Relaxed point defects in ZrO2 (Pca21)

Each is one defect in a periodic cell, named by the atoms that it adds and removes. Nearby atoms may have rearranged, and its site needn't be the most stable one. Unless it was free, the lattice is the bulk crystal's, which may come from another functional.

One interstitial He atom (HeO32Zr16), relaxed in r2SCAN with the lattice free:
49
Lattice="5.2884 5.0861 5.1119 -5.2981 5.0964 5.1118 -0.0096 10.1829 20.4469" pbc="T T T"
O -0.721 2.852 4.323
Zr -2.45 3.883 5.155
O 1.512 4.93 6.423
O 4.121 5.267 6.411
O -1.088 5.191 6.459
Zr -2.777 6.282 7.712
Zr 2.496 6.309 7.687
O -1.451 5.269 8.989
O -3.36 7.311 9.452
O 1.93 7.345 9.493
O -0.709 7.988 9.47
Zr 0.142 6.317 10.25
Zr -2.483 8.996 10.23
O 1.457 9.981 11.551
O -1.883 7.949 11.985
O 3.398 7.938 12.046
O 0.735 7.305 12.055
Zr 5.209 8.936 12.847
Zr -0.155 8.98 12.792
O 1.193 10.004 14.085
O -4.115 10.106 14.085
O -1.462 10.345 14.068
O -0.766 7.937 14.605
Zr -2.506 9.027 15.336
Zr 0.151 11.376 15.328
Zr 2.794 8.99 15.35
O 1.444 10.011 16.641
O -1.198 10.37 16.624
O 4.095 10.353 16.637
O 0.739 12.417 17.044
Zr -0.153 9.005 17.897
Zr -2.803 11.381 17.904
Zr 2.481 11.388 17.882
O -1.445 10.37 19.189
O 1.77 12.615 19.464
O -3.388 12.405 19.704
O -0.775 13.048 19.716
Zr 0.137 11.383 20.461
O 1.44 15.109 21.744
O 0.763 12.42 22.204
O -1.91 13.063 22.25
O 3.377 13.078 22.284
Zr -0.157 14.085 23.002
O 1.198 15.085 24.308
O -4.088 15.167 24.317
O -1.452 15.455 24.309
Zr 0.178 16.453 25.584
He -2.488 16.6 25.923
O 0.733 17.513 27.368

One interstitial Na atom (NaO48Zr24), relaxed in r2SCAN with the lattice free:
73
Lattice="5.3097 -5.1023 -5.1002 5.3503 -5.112 5.1518 -21.2923 5.1362 -0.0889" pbc="T T T"
O -14.523 -0.156 -3.908
O 4.123 -4.909 -3.802
O -4.566 -2.828 -3.362
O -1.918 -2.185 -3.357
O 0.711 -2.884 -3.302
O -7.215 -2.198 -3.219
Zr -10.775 -1.197 -2.586
Zr -5.412 -1.157 -2.554
Zr -13.412 1.062 -2.644
Zr 5.16 -6.314 -2.536
Zr 2.486 -3.919 -2.548
Zr -2.837 -3.762 -2.511
O 1.196 -5.26 -1.256
O -4.299 -5.132 -1.314
O -1.567 -5.018 -1.252
O 3.878 -4.925 -1.257
O -9.395 -0.158 -1.32
O -14.733 -0.15 -1.347
O -4.099 -0.14 -1.266
O -12.053 0.192 -1.308
O -6.742 0.223 -1.285
O -6.874 -4.921 -1.25
O 1.913 -2.886 -0.766
O -8.729 -2.83 -0.812
O -3.405 -2.808 -0.756
O -0.759 -2.269 -0.811
O -11.365 -2.2 -0.786
O -6.015 -2.191 -0.816
O -13.974 2.258 -0.812
O -16.732 2.888 -0.843
O 7.257 -7.974 -0.725
O 4.617 -7.321 -0.737
Zr -13.146 -1.177 -0.066
Zr -7.768 -1.169 -0.095
Zr -15.781 1.233 -0.095
Zr 2.851 -6.276 0.013
Zr -5.206 -3.853 0.033
Zr 0.153 -3.894 0.007
Zr -10.457 -3.84 0.008
Zr -2.466 -1.16 0.003
Zr -10.431 1.201 -0.036
Zr -5.167 1.214 0.014
Zr -18.484 3.872 -0.046
Zr -2.428 -6.371 0.241
O -14.523 -0.164 1.22
O -9.135 -0.127 1.24
O 1.497 -5.266 1.304
O -3.826 -5.241 1.285
O -6.478 -5 1.28
O -1.148 -4.928 1.327
O 4.151 -4.902 1.302
O -3.846 -0.181 1.289
O -6.503 0.124 1.301
O -11.887 0.261 1.258
O -7.083 -2.421 1.601
O -12.602 -2.198 1.735
O -15.179 2.277 1.682
O -4.513 -2.87 1.813
O 0.763 -2.866 1.779
O -9.85 -2.809 1.829
O -1.878 -2.22 1.778
O -17.88 2.899 1.764
Zr -10.966 -1.133 2.529
Zr -13.496 1.174 2.539
Zr 5.191 -6.28 2.576
Zr -2.776 -3.88 2.564
Zr 2.532 -3.917 2.586
Zr -5.411 -1.211 2.562
Na -8.344 -1.371 2.78
O -14.784 -0.134 3.8
O 3.898 -4.929 3.875
O -3.342 -2.85 4.34
O -5.993 -2.238 4.369

One interstitial F atom (FO48Zr24, net moment 1 μB), relaxed in r2SCAN with the lattice free:
73
Lattice="4.9066 -5.2563 -4.7112 5.7161 -5.2473 5.5428 -21.2184 5.281 -1.6774" pbc="T T T"
O -14.757 -0.007 -5.041
O -9.65 -2.553 -4.085
O -6.984 -2.629 -3.925
O -4.343 -2.533 -3.726
O 3.832 -5.174 -3.585
Zr -13.63 1.136 -3.551
O -1.697 -2.638 -3.503
Zr -11.008 -1.05 -3.323
Zr -5.696 -1.054 -2.942
Zr -3.051 -4.122 -2.721
O -15.489 0.472 -2.647
O -12.808 -0.389 -2.399
Zr 2.277 -4.136 -2.32
O -10.287 0.623 -2.344
Zr 4.924 -6.329 -2.101
O -7.591 -0.424 -2.072
O -16.414 3.121 -2.042
O -11.662 -2.641 -1.882
O -4.94 -4.74 -1.83
O -13.773 2.21 -1.781
O -2.264 -5.662 -1.619
O 0.402 -4.76 -1.439
O -8.249 -3.286 -1.293
O 3.05 -5.677 -1.212
O -5.82 -2.084 -1.171
F -9.928 -1.579 -1.227
Zr -18.306 3.77 -1.154
O -3.197 -3.026 -0.973
Zr -15.651 1.592 -0.913
O -0.547 -2.154 -0.779
O 2.13 -3.064 -0.572
Zr -13.062 -1.469 -0.649
Zr -10.276 -3.702 -0.506
Zr -10.36 1.585 -0.514
O 4.763 -7.41 -0.348
Zr -7.756 -1.508 -0.333
O 7.349 -8.222 -0.206
Zr -5.069 -3.663 -0.082
Zr -2.391 -6.732 0.146
Zr -2.402 -1.491 0.13
O -14.38 0.014 0.083
O -11.706 0.085 0.244
Zr 0.252 -3.689 0.324
O -17.219 2.641 0.294
Zr 2.909 -6.754 0.55
O -9.042 0.029 0.533
O -6.382 -5.192 0.73
O -11.857 -2.593 0.715
O -6.42 0.07 0.692
Zr 5.532 -8.961 0.764
O -3.75 -5.261 0.902
O -3.745 0.014 0.892
O -9.21 -2.582 1.039
O -1.093 -5.161 1.109
O -6.587 -2.624 1.203
O 1.563 -5.249 1.322
O -3.936 -2.521 1.397
O 4.208 -5.184 1.535
O -1.293 -2.621 1.611
Zr -13.2 1.12 1.57
Zr -10.565 -1.062 1.742
O 1.355 -2.559 1.803
O 6.672 -7.812 2.236
Zr -5.306 -1.058 2.177
Zr -2.65 -4.101 2.376
O -15.03 0.445 2.491
O -12.448 -0.504 2.588
Zr 2.668 -4.118 2.784
Zr 5.313 -6.307 3.026
O 0.799 -4.751 3.705
O 3.47 -5.629 3.93
O -5.415 -2.086 3.961
O -2.768 -3.052 4.153

One interstitial N atom (NO48Zr24, net moment 1 μB), relaxed in r2SCAN with the lattice free:
73
Lattice="5.3275 -5.0681 -5.112 5.3068 -5.1228 5.1448 -21.2079 5.1586 0.0158" pbc="T T T"
O 4.105 -4.887 -3.77
O -14.413 -0.147 -3.787
O -4.558 -2.841 -3.294
O 0.725 -2.849 -3.278
O -1.917 -2.175 -3.282
O -7.209 -2.089 -3.23
Zr -10.717 -1.019 -2.749
Zr -2.783 -3.883 -2.561
Zr -5.414 -1.129 -2.555
Zr 5.164 -6.281 -2.502
Zr 2.497 -3.874 -2.506
Zr -13.363 1.271 -2.508
O -4.037 -5.249 -1.295
O -1.403 -4.881 -1.254
O -6.652 -4.812 -1.282
O -9.381 -0.17 -1.318
O -4.065 -0.124 -1.255
O -12.008 0.112 -1.294
O -6.714 0.242 -1.275
O 1.233 -5.263 -1.237
O 3.871 -4.893 -1.223
O -11.116 -2.486 -1.219
O -14.692 -0.101 -1.217
O -3.336 -2.844 -0.757
O 7.342 -7.94 -0.671
O 4.635 -7.271 -0.678
O 1.951 -2.906 -0.674
O -0.684 -2.192 -0.682
O -5.967 -2.123 -0.709
O -13.887 2.209 -0.66
O -16.562 3.01 -0.702
O -8.591 -2.872 -0.608
Zr -18.362 3.979 -0.063
Zr -2.434 -6.25 0.026
Zr 0.19 -3.88 0.042
Zr -5.092 -3.833 -0.045
N -11.29 -2.086 0.039
Zr -2.485 -1.166 0.024
Zr -7.752 -1.137 0
Zr -10.438 1.201 -0.013
Zr -5.118 1.22 0.01
Zr -15.746 1.299 0.027
Zr 2.836 -6.262 0.052
Zr -13.203 -1.016 0.119
Zr -10.322 -3.968 0.179
O -3.822 -5.186 1.247
O 1.486 -5.252 1.332
O -1.169 -4.891 1.31
O 4.114 -4.891 1.339
O -6.502 -4.79 1.251
O -9.183 -0.167 1.256
O -3.866 -0.163 1.303
O -6.51 0.214 1.286
O -11.873 0.322 1.299
O -14.52 -0.065 1.366
O -17.815 2.955 1.738
O -4.564 -2.855 1.838
O -15.113 2.349 1.754
O 0.736 -2.897 1.911
O -1.921 -2.203 1.855
O -7.236 -2.144 1.87
O -9.846 -2.933 2.067
O -12.647 -2.041 2.093
Zr -10.778 -1.158 2.534
Zr 5.135 -6.288 2.614
Zr -2.782 -3.879 2.592
Zr 2.554 -3.864 2.597
Zr -5.454 -1.176 2.566
Zr -13.412 1.287 2.611
O 3.862 -4.988 3.902
O -14.63 -0.175 3.877
O -3.351 -2.899 4.417
O -6.005 -2.233 4.392

One interstitial S atom (O48SZr24), relaxed in r2SCAN with the lattice free:
73
Lattice="4.9133 -5.2808 -4.6996 5.7339 -5.3101 5.5761 -21.2394 5.3539 -1.71" pbc="T T T"
O -14.749 -0.002 -5.053
O -9.632 -2.562 -4.094
O -6.988 -2.668 -3.885
O -4.367 -2.509 -3.763
O 3.831 -5.244 -3.573
O -1.718 -2.628 -3.538
Zr -13.614 1.058 -3.537
Zr -11.002 -1.093 -3.357
Zr -5.705 -1.048 -2.887
Zr -3.161 -3.988 -2.822
O -15.529 0.498 -2.694
O -12.895 -0.536 -2.495
Zr 2.286 -4.188 -2.303
O -10.297 0.541 -2.302
Zr 4.942 -6.404 -2.099
O -7.615 -0.413 -2.022
O -16.431 3.13 -2.033
O -5.118 -4.554 -1.935
O -11.11 -2.145 -1.573
O -13.683 1.901 -1.62
O -2.095 -5.235 -1.353
O 0.48 -4.888 -1.372
O -8.462 -3.067 -1.356
O 3.091 -5.731 -1.197
O -5.85 -2.054 -1.122
Zr -18.307 3.768 -1.122
O -3.294 -2.944 -1.032
Zr -15.636 1.545 -0.929
O -0.551 -2.237 -0.772
Zr -13 -1.515 -0.672
Zr -10.325 -3.694 -0.463
O 2.13 -3.115 -0.542
Zr -10.42 1.573 -0.538
O 4.796 -7.482 -0.335
Zr -7.697 -1.49 -0.237
O 7.46 -8.417 -0.076
Zr -5.064 -3.719 -0.076
Zr -2.396 -1.535 0.141
O -14.383 -0.061 0.135
Zr -2.358 -6.851 0.309
O -11.749 0.072 0.287
Zr 0.278 -3.76 0.358
O -9.134 0.078 0.363
O -17.193 2.614 0.358
Zr 2.928 -6.781 0.543
O -6.366 -5.301 0.722
Zr 5.585 -9.017 0.8
O -11.877 -2.638 0.802
O -6.405 0.093 0.75
O -3.73 -5.311 0.929
O -3.75 -0.035 0.911
O -9.223 -2.575 1.041
O -6.524 -2.817 1.129
O -1.069 -5.26 1.201
O 1.589 -5.305 1.366
O -3.918 -2.564 1.432
O 4.238 -5.273 1.567
O -1.28 -2.697 1.62
Zr -13.252 1.096 1.601
O 1.382 -2.621 1.843
Zr -10.596 -1.028 1.805
Zr -5.261 -1.085 2.175
O 6.686 -7.938 2.305
Zr -2.639 -4.165 2.433
O -15.108 0.482 2.497
S -7.99 -1.156 2.651
O -12.478 -0.468 2.687
Zr 2.7 -4.201 2.854
Zr 5.336 -6.412 3.075
O 0.817 -4.811 3.75
O -5.494 -2.124 3.944
O 3.496 -5.733 3.97
O -2.811 -3.056 4.151
